Relaxed structures: Mo0.75W0.25Se2 on MoS2

In the stack, the two sheets are strained by up to about 3% to share a cell.

The stack (Mo22S26Se24W3), relaxed in r2SCAN+rVV10:
75
Lattice="11.4515 0 0 -5.7257 9.9173 0 0 0 23.9204" pbc="T T F"
S 6.606 0.254 7.001
S 3.523 1.018 7.001
S 0.44 1.78 7
S 8.809 2.543 7.001
S 5.726 3.306 7.001
S 2.643 4.069 7
S -0.44 4.832 7
S 7.928 5.594 7.001
S 4.846 6.357 7.001
S 1.761 7.121 7
S -1.321 7.882 7
S -4.404 8.647 7
S 3.965 9.408 7
Mo 0 0 8.557
Mo 8.368 0.762 8.556
Mo 5.285 1.526 8.556
Mo 2.203 2.289 8.556
Mo -0.88 3.051 8.555
Mo 7.488 3.814 8.556
Mo 4.405 4.578 8.556
Mo 1.322 5.341 8.554
Mo -1.762 6.102 8.555
Mo 6.607 6.866 8.557
Mo 3.524 7.629 8.556
Mo 0.439 8.392 8.555
Mo -2.643 9.155 8.556
S 6.605 0.255 10.113
S 3.525 1.018 10.114
S 0.443 1.78 10.112
S 8.81 2.541 10.113
S 5.727 3.306 10.115
S 2.645 4.071 10.109
S -0.439 4.83 10.107
S 7.928 5.592 10.112
S 4.844 6.359 10.112
S 1.759 7.122 10.108
S -1.323 7.881 10.11
S -4.404 8.646 10.114
S 3.963 9.41 10.114
Se 2.218 0.171 13.595
Se 7.945 0.17 13.595
Se -0.648 1.823 13.594
Se 5.081 1.822 13.594
Se 2.217 3.472 13.599
Se 7.942 3.478 13.595
Se -0.647 5.13 13.601
Se 5.081 5.126 13.593
Se -3.507 6.782 13.596
Se 2.221 6.78 13.6
Se -0.642 8.437 13.596
Se 5.08 8.433 13.595
Mo 0.307 0.175 15.258
Mo 6.034 0.166 15.259
W 3.173 1.822 15.258
Mo 8.904 1.823 15.258
Mo 0.307 3.471 15.259
Mo 6.033 3.48 15.259
W -2.554 5.129 15.259
Mo 3.179 5.128 15.259
Mo 0.308 6.787 15.259
Mo 6.033 6.777 15.258
Mo -2.547 8.435 15.258
W 3.173 8.434 15.258
Se 2.219 0.171 16.919
Se 7.945 0.169 16.919
Se -0.644 1.823 16.922
Se 5.08 1.823 16.919
Se 2.219 3.475 16.92
Se 7.945 3.477 16.919
Se -0.645 5.129 16.92
Se 5.081 5.129 16.922
Se -3.507 6.781 16.919
Se 2.219 6.782 16.92
Se -0.644 8.434 16.922
Se 5.08 8.434 16.919
